Relaxed surfaces of La2Ni2Cd (Cmmm)

Miller indices refer to the conventional cell with roughly a = 4.0 Å, b = 14.9 Å, c = 3.8 Å. A slab's termination, or an adsorbate's site, needn't be the most stable one. Unless it was free, the lattice is the bulk crystal's, which may come from another functional.

A (010) slab with F added as an adsorbate (Cd8FLa16Ni16), relaxed in r2SCAN with the first 20 atoms held:
41
Lattice="0 8.0163 0 -7.731 -4.0082 0 0 0 28.4466" pbc="T T F"
Cd -5.798 -2.004 6.683
Cd -5.798 2.004 6.683
Cd -1.933 2.004 6.683
Cd -1.933 6.012 6.683
La -3.865 0 8.633
La 0 0 8.633
La -3.865 4.008 8.633
La 0 4.008 8.633
Ni -5.798 -2.004 9.589
Ni -5.798 2.004 9.589
Ni -1.933 2.004 9.589
Ni -1.933 6.012 9.589
Ni -5.798 0 10.997
Ni -1.933 0 10.997
Ni -5.798 4.008 10.997
Ni -1.933 4.008 10.997
La -3.865 -2.004 11.951
La -3.865 2.004 11.951
La 0 2.004 11.951
La 0 6.012 11.951
Cd -5.804 0 13.961
Cd -1.933 0 13.965
Cd -5.793 4.008 13.961
Cd -1.933 4.008 13.988
La -7.709 -2.021 16.015
La -3.888 -1.987 16.015
La -7.709 2.021 16.015
La -3.888 1.987 16.015
Ni -1.933 4.008 16.845
Ni -5.807 0 17.096
Ni -1.933 0 17.117
Ni -5.79 4.008 17.096
Ni -1.933 2.099 18.245
Ni -1.933 5.917 18.245
Ni -5.798 -2.004 18.446
Ni -5.798 2.004 18.446
La -7.691 0 19.291
La -3.906 4.008 19.291
La -3.753 0 19.484
La -0.113 0 19.484
F -1.933 0 21.029

A (010) slab with F added as an adsorbate (Cd8FLa16Ni16), relaxed in r2SCAN with the first 20 atoms held:
41
Lattice="0 8.0163 0 -7.731 -4.0082 0 0 0 28.4466" pbc="T T F"
Cd -5.798 -2.004 6.683
Cd -5.798 2.004 6.683
Cd -1.933 2.004 6.683
Cd -1.933 6.012 6.683
La -3.865 0 8.633
La 0 0 8.633
La -3.865 4.008 8.633
La 0 4.008 8.633
Ni -5.798 -2.004 9.589
Ni -5.798 2.004 9.589
Ni -1.933 2.004 9.589
Ni -1.933 6.012 9.589
Ni -5.798 0 10.997
Ni -1.933 0 10.997
Ni -5.798 4.008 10.997
Ni -1.933 4.008 10.997
La -3.865 -2.004 11.951
La -3.865 2.004 11.951
La 0 2.004 11.951
La 0 6.012 11.951
Cd -5.827 0 13.981
Cd -1.915 0 13.961
Cd -5.816 4.008 13.958
Cd -1.904 4.008 13.982
La -3.867 -2.004 15.979
La -3.867 2.004 15.979
La 0.001 1.985 16.034
La 0.001 6.031 16.034
Ni -5.803 0 16.983
Ni -1.928 4.008 16.978
Ni -1.995 0 17.072
Ni -5.735 4.008 17.081
Ni -1.969 2.034 18.347
Ni -1.969 5.982 18.347
Ni -5.762 -1.973 18.357
Ni -5.762 1.973 18.357
La -7.73 0 19.327
La -3.876 0 19.322
La -3.854 4.008 19.318
La -0.009 0 19.553
F -0.091 0 21.693
